Relaxed structures: Cmcm Sr2Ta2O7(010) on P21/c SrNb2O6(010)

4 cells of Sr2Ta2O7(010) on 1 of SrNb2O6(010), with [100] along [100]; the film is strained by −2.7% and −3.4% in the plane and +2.7% along its normal. The learned potential PET-MAD placed the film on the substrate, for up to three pairs of terminations. DFT then relaxed up to 6 Å on each side of the interface, with the rest of the substrate held and the rest of the film rigid, and the same atoms of each slab alone.

The interface (28 Nb, 196 O, 46 Sr and 32 Ta atoms), relaxed in r2SCAN+rVV10:
302
Lattice="7.6884 0 0 0.068 11.0025 0 0 0 60.48" pbc="T T F"
O 0.099 0.201 7.261
O 3.734 0.201 7.265
O 5.832 9.204 7.607
O 0.255 3.302 7.708
O 3.609 3.3 7.695
O 1.987 9.255 8.149
Nb 4.014 9.541 8.257
Nb 7.737 9.536 8.263
Nb 0.029 1.71 8.478
Nb 3.827 1.713 8.475
Sr 5.801 6.055 8.485
O 5.772 1.583 8.587
Sr 1.95 4.874 8.726
O 1.931 1.407 9.068
O 4.091 7.686 9.055
O 7.527 7.682 9.051
O 4.181 10.475 9.785
O 7.539 10.477 9.783
O 4.127 5.146 9.944
O 7.457 5.14 9.952
O 1.95 6.826 10.442
O 4.099 2.285 10.474
O 7.466 2.269 10.482
Nb 3.752 7.103 10.975
Nb 7.729 7.112 10.996
Sr 2.001 10.733 11.04
O 1.949 3.935 11.064
O 5.804 7.087 11.161
Sr 5.778 0.515 11.364
Nb 0.078 3.896 11.37
Nb 4.008 3.913 11.397
O 5.802 4.04 11.989
O 0.438 8.676 11.96
O 3.497 8.668 11.978
O 0.259 5.815 12.41
O 3.66 5.803 12.41
O 0.265 0.287 12.777
O 3.586 0.286 12.772
O 0.396 3.179 13.244
O 3.467 3.17 13.215
O 5.842 9.581 13.204
O 5.764 1.617 13.814
Sr 5.804 5.926 13.802
Nb 0.148 9.415 13.846
Nb 4.077 9.429 13.807
Nb 3.679 1.573 14.192
Nb 7.609 1.587 14.153
Sr 1.952 5.076 14.197
O 1.992 9.386 14.185
O 1.915 1.422 14.795
O 4.289 7.832 14.784
O 7.36 7.824 14.755
O 4.171 10.717 15.227
O 7.491 10.716 15.221
O 4.137 5.216 15.565
O 7.457 5.214 15.571
O 4.255 2.331 16.008
O 7.326 2.322 16.038
O 1.949 6.923 15.997
O 1.958 3.885 16.608
Nb 3.713 7.074 16.6
Nb 7.643 7.088 16.639
Sr 1.986 10.578 16.595
Nb 0.114 3.914 16.946
Sr 5.77 0.425 16.991
Nb 4.043 3.928 16.985
O 5.798 7.118 16.978
O 0.43 8.68 17.548
O 5.808 4.079 17.588
O 3.501 8.671 17.577
O 0.299 5.788 18.015
O 3.62 5.787 18.02
O 0.265 0.287 18.364
O 3.586 0.286 18.358
O 0.396 3.179 18.831
O 3.467 3.17 18.802
O 5.842 9.581 18.79
O 5.764 1.617 19.401
Sr 5.804 5.926 19.388
Nb 0.148 9.415 19.433
Nb 4.077 9.429 19.393
Nb 7.609 1.587 19.739
Nb 3.679 1.573 19.779
Sr 1.952 5.076 19.784
O 1.992 9.386 19.771
O 7.36 7.824 20.341
O 1.915 1.422 20.381
O 4.289 7.832 20.37
O 4.171 10.717 20.813
O 7.491 10.716 20.808
O 4.105 5.197 21.199
O 7.487 5.197 21.211
O 7.35 2.346 21.619
O 4.223 2.358 21.6
O 1.945 6.836 21.585
Nb 3.698 7.011 22.168
Nb 7.641 7.03 22.221
Sr 1.982 10.722 22.181
O 1.953 3.825 22.447
Sr 5.775 0.549 22.473
O 5.802 7.069 22.605
Nb 0.054 3.882 22.659
Nb 3.989 3.895 22.676
O 0.465 8.751 22.882
O 3.452 8.755 22.89
O 5.803 4.128 23.159
O 0.321 5.784 23.677
O 3.586 5.782 23.677
O 0.23 0.556 23.979
O 3.621 0.554 23.972
O 5.84 9.66 24.014
O 0.154 3.181 24.544
O 3.73 3.173 24.543
Nb 0.105 9.436 24.726
Nb 4.061 9.446 24.666
Sr 5.802 5.97 24.967
O 1.994 9.48 25.098
Sr 1.949 4.551 25.398
Nb 3.84 1.47 25.628
Nb 7.687 1.474 25.631
O 4.284 7.888 25.558
O 7.374 7.885 25.554
O 5.781 2.01 25.892
O 1.938 1.866 26.059
O 4.418 10.655 26.134
O 7.229 10.653 26.123
Sr 2.03 8.027 27.26
Sr 5.853 8.874 27.496
O 0.218 4.32 27.777
O 3.732 4.315 27.787
O 0.06 1.457 27.858
O 3.834 1.464 27.87
O 4.304 7.037 27.991
O 7.389 7.051 27.991
O 0.535 9.583 28.264
O 3.505 9.576 28.288
Sr 5.799 2.845 28.404
Sr 1.96 2.873 28.766
Ta 3.946 5.672 29.081
Ta 7.712 5.677 29.077
Ta 0.092 0.058 29.18
Ta 3.812 0.062 29.186
O 1.986 5.939 29.244
O 5.864 10.911 29.193
O 5.829 5.17 29.546
O 1.95 0.532 29.72
O 4.178 1.56 30.754
O 7.432 1.56 30.754
O 0.346 4.267 30.773
O 3.61 4.269 30.774
O 4.011 6.928 30.854
O 7.663 6.926 30.856
O 0.092 9.924 30.944
O 3.928 9.931 30.953
Ta 0.043 2.9 32.048
Ta 0.069 8.385 32.047
Ta 3.933 8.387 32.048
Ta 3.893 2.9 32.051
Sr 1.985 5.686 32.095
Sr 5.831 5.653 32.134
Sr 1.946 0.113 32.213
Sr 5.795 0.133 32.156
O 1.967 2.685 32.267
O 5.813 3.09 32.306
O 2.001 8.349 32.262
O 5.846 8.425 32.335
O 0.035 1.526 33.589
O 3.88 1.526 33.589
O 0.055 4.273 33.584
O 3.9 4.273 33.584
O 0.069 7.027 33.589
O 3.914 7.027 33.589
O 0.089 9.774 33.584
O 3.934 9.774 33.584
O 1.951 0.145 34.855
O 5.795 0.145 34.855
O 1.985 5.647 34.855
O 5.829 5.647 34.855
Ta 0.029 0.146 35.111
Ta 3.873 0.146 35.111
Sr 1.968 2.897 35.054
Sr 5.812 2.897 35.054
Ta 0.063 5.648 35.111
Ta 3.907 5.648 35.111
Sr 2.002 8.398 35.054
Sr 5.846 8.398 35.054
O 0.039 1.569 36.351
O 3.884 1.569 36.351
O 0.052 4.224 36.35
O 3.896 4.224 36.35
O 0.073 7.07 36.351
O 3.917 7.07 36.351
O 0.086 9.726 36.35
O 3.93 9.726 36.35
O 1.968 2.898 37.705
O 5.812 2.898 37.705
O 2.002 8.399 37.705
O 5.846 8.399 37.705
Ta 0.046 2.897 38.02
Ta 3.89 2.897 38.02
Ta 0.08 8.398 38.02
Ta 3.924 8.398 38.02
O 0.035 1.582 39.335
O 3.879 1.582 39.335
O 0.057 4.209 39.338
O 3.901 4.209 39.338
O 0.069 7.083 39.335
O 3.913 7.083 39.335
O 0.091 9.71 39.338
O 3.935 9.71 39.338
Sr 1.951 0.145 39.604
Sr 5.795 0.145 39.604
Sr 1.985 5.646 39.604
Sr 5.829 5.646 39.604
Sr 0.046 2.895 41.515
Sr 3.89 2.895 41.515
Sr 0.08 8.396 41.515
Sr 3.924 8.396 41.515
O 1.961 1.458 41.783
O 5.805 1.458 41.783
O 1.974 4.332 41.789
O 5.819 4.332 41.789
O 1.995 6.959 41.783
O 5.839 6.959 41.783
O 2.008 9.833 41.789
O 5.853 9.833 41.789
Ta 1.951 0.146 43.103
Ta 5.795 0.146 43.103
Ta 1.985 5.648 43.103
Ta 5.829 5.648 43.103
O 0.029 0.148 43.419
O 3.873 0.148 43.419
O 0.063 5.65 43.419
O 3.907 5.65 43.419
O 1.959 1.473 44.775
O 5.803 1.473 44.775
O 1.976 4.321 44.775
O 5.82 4.321 44.775
O 1.993 6.975 44.775
O 5.837 6.975 44.775
O 2.01 9.822 44.775
O 5.854 9.822 44.775
Ta 1.968 2.897 46.013
Ta 5.812 2.897 46.013
Ta 2.002 8.399 46.013
Ta 5.846 8.399 46.013
Sr 0.029 0.146 46.068
Sr 3.873 0.146 46.068
Sr 0.063 5.648 46.068
Sr 3.907 5.648 46.068
O 0.045 2.896 46.268
O 3.89 2.896 46.268
O 0.08 8.397 46.268
O 3.924 8.397 46.268
O 1.958 1.526 47.543
O 5.802 1.526 47.543
O 1.977 4.273 47.538
O 5.822 4.273 47.538
O 1.992 7.027 47.543
O 5.836 7.027 47.543
O 2.011 9.774 47.538
O 5.856 9.774 47.538
O 0.029 0.145 48.81
O 3.873 0.145 48.81
O 0.063 5.647 48.81
O 3.907 5.647 48.81
Sr 0.046 2.899 49.026
Sr 3.89 2.899 49.026
Sr 0.08 8.4 49.026
Sr 3.924 8.4 49.026
Ta 1.952 0.148 49.058
Ta 5.796 0.148 49.058
Ta 1.986 5.649 49.058
Ta 5.83 5.649 49.058
O 1.96 1.56 50.31
O 5.805 1.56 50.31
O 1.972 4.243 50.317
O 5.816 4.243 50.317
O 1.994 7.061 50.31
O 5.839 7.061 50.31
O 2.006 9.745 50.317
O 5.85 9.745 50.317
O 0.047 2.896 51.664
O 3.891 2.896 51.664
O 0.081 8.398 51.664
O 3.925 8.398 51.664
Ta 1.969 2.894 52.065
Ta 5.813 2.894 52.065
Ta 2.003 8.395 52.065
Ta 5.847 8.395 52.065
Sr 0.029 0.139 52.645
Sr 3.873 0.139 52.645
Sr 0.063 5.641 52.645
Sr 3.907 5.641 52.645
O 1.958 1.483 53.207
O 5.802 1.483 53.207
O 1.979 4.297 53.217
O 5.823 4.297 53.217
O 1.992 6.984 53.207
O 5.836 6.984 53.207
O 2.013 9.798 53.217
O 5.857 9.798 53.217

The strained slab of Cmcm Sr2Ta2O7(010) alone (112 O, 32 Sr and 32 Ta atoms), relaxed in r2SCAN+rVV10:
176
Lattice="7.6884 0 0 0.068 11.0025 0 0 0 40.32" pbc="T T F"
Sr 1.996 7.949 7.418
Sr 1.962 2.469 7.478
O 4.075 1.294 7.61
O 7.525 1.293 7.607
O 4.119 6.798 7.598
O 7.55 6.797 7.595
O 0.23 4.028 7.919
O 3.712 4.031 7.918
O 0.291 9.521 7.923
O 3.72 9.526 7.92
Sr 5.807 2.781 8.506
Sr 5.842 8.29 8.49
Ta 0.051 0.033 8.919
Ta 3.846 0.034 8.919
Ta 0.079 5.545 8.915
Ta 3.884 5.546 8.915
O 1.983 6.002 9.229
O 1.949 0.5 9.259
O 5.826 5.308 9.292
O 5.86 10.79 9.275
O 4.13 1.587 10.53
O 7.473 1.586 10.53
O 4.15 7.086 10.531
O 7.521 7.086 10.531
O 0.183 4.421 10.743
O 3.767 4.422 10.742
O 0.208 9.925 10.749
O 3.809 9.925 10.748
Sr 5.792 0.145 11.925
Ta 0.038 2.903 11.862
Ta 3.891 2.903 11.863
Sr 5.826 5.647 11.925
Ta 0.073 8.404 11.864
Ta 3.924 8.404 11.864
Sr 1.945 0.164 11.968
Sr 1.979 5.669 11.962
O 1.965 2.749 12.064
O 5.809 3.019 12.14
O 1.998 8.258 12.068
O 5.843 8.511 12.14
O 0.033 1.533 13.398
O 3.877 1.533 13.398
O 0.053 4.28 13.393
O 3.897 4.28 13.393
O 0.067 7.035 13.398
O 3.911 7.035 13.398
O 0.087 9.781 13.393
O 3.931 9.781 13.393
O 1.948 0.153 14.665
O 5.792 0.153 14.665
O 1.982 5.654 14.665
O 5.826 5.654 14.665
Ta 0.026 0.154 14.921
Ta 3.87 0.154 14.921
Sr 1.965 2.904 14.864
Sr 5.809 2.904 14.864
Ta 0.06 5.655 14.921
Ta 3.904 5.655 14.921
Sr 1.999 8.405 14.864
Sr 5.843 8.405 14.864
O 0.037 1.577 16.161
O 3.881 1.577 16.161
O 0.049 4.232 16.16
O 3.893 4.232 16.16
O 0.071 7.078 16.161
O 3.915 7.078 16.161
O 0.083 9.733 16.16
O 3.927 9.733 16.16
O 1.965 2.905 17.514
O 5.809 2.905 17.514
O 1.999 8.407 17.514
O 5.843 8.407 17.514
Ta 0.043 2.904 17.829
Ta 3.887 2.904 17.829
Ta 0.077 8.405 17.829
Ta 3.921 8.405 17.829
O 0.032 1.589 19.145
O 3.876 1.589 19.145
O 0.054 4.217 19.148
O 3.898 4.217 19.148
O 0.066 7.091 19.145
O 3.91 7.091 19.145
O 0.088 9.718 19.148
O 3.932 9.718 19.148
Sr 1.948 0.152 19.414
Sr 5.793 0.152 19.414
Sr 1.982 5.653 19.414
Sr 5.827 5.653 19.414
Sr 0.043 2.902 21.325
Sr 3.887 2.902 21.325
Sr 0.077 8.404 21.325
Sr 3.921 8.404 21.325
O 1.958 1.465 21.593
O 5.803 1.465 21.593
O 1.972 4.339 21.599
O 5.816 4.339 21.599
O 1.992 6.966 21.593
O 5.836 6.966 21.593
O 2.006 9.841 21.599
O 5.85 9.841 21.599
Ta 1.948 0.154 22.913
Ta 5.792 0.154 22.913
Ta 1.982 5.655 22.913
Ta 5.826 5.655 22.913
O 0.026 0.156 23.229
O 3.87 0.156 23.229
O 0.06 5.657 23.229
O 3.904 5.657 23.229
O 1.956 1.481 24.585
O 5.801 1.481 24.585
O 1.973 4.328 24.585
O 5.818 4.328 24.585
O 1.99 6.982 24.585
O 5.835 6.982 24.585
O 2.007 9.83 24.585
O 5.852 9.83 24.585
Ta 1.965 2.905 25.822
Ta 5.809 2.905 25.822
Ta 1.999 8.406 25.822
Ta 5.843 8.406 25.822
Sr 0.026 0.153 25.878
Sr 3.87 0.153 25.878
Sr 0.06 5.655 25.878
Sr 3.904 5.655 25.878
O 0.043 2.904 26.078
O 3.887 2.904 26.078
O 0.077 8.405 26.078
O 3.921 8.405 26.078
O 1.975 4.28 27.348
O 5.819 4.28 27.348
O 2.009 9.781 27.348
O 5.853 9.781 27.348
O 1.955 1.533 27.353
O 5.799 1.533 27.353
O 1.989 7.035 27.353
O 5.833 7.035 27.353
O 0.026 0.153 28.62
O 3.87 0.153 28.62
O 0.06 5.654 28.62
O 3.904 5.654 28.62
Sr 0.043 2.906 28.835
Sr 3.888 2.906 28.835
Sr 0.077 8.407 28.835
Sr 3.922 8.407 28.835
Ta 1.949 0.155 28.868
Ta 5.793 0.155 28.868
Ta 1.983 5.657 28.868
Ta 5.827 5.657 28.868
O 1.958 1.567 30.12
O 5.802 1.567 30.12
O 1.969 4.25 30.127
O 5.813 4.25 30.127
O 1.992 7.068 30.12
O 5.836 7.068 30.12
O 2.003 9.752 30.127
O 5.847 9.752 30.127
O 0.044 2.904 31.474
O 3.888 2.904 31.474
O 0.078 8.405 31.474
O 3.922 8.405 31.474
Ta 1.967 2.901 31.875
Ta 5.811 2.901 31.875
Ta 2.001 8.402 31.875
Ta 5.845 8.402 31.875
Sr 0.026 0.146 32.455
Sr 3.87 0.146 32.455
Sr 0.06 5.648 32.455
Sr 3.904 5.648 32.455
O 1.955 1.49 33.017
O 5.799 1.49 33.017
O 1.976 4.304 33.027
O 5.821 4.304 33.027
O 1.989 6.991 33.017
O 5.833 6.991 33.017
O 2.01 9.805 33.027
O 5.854 9.805 33.027
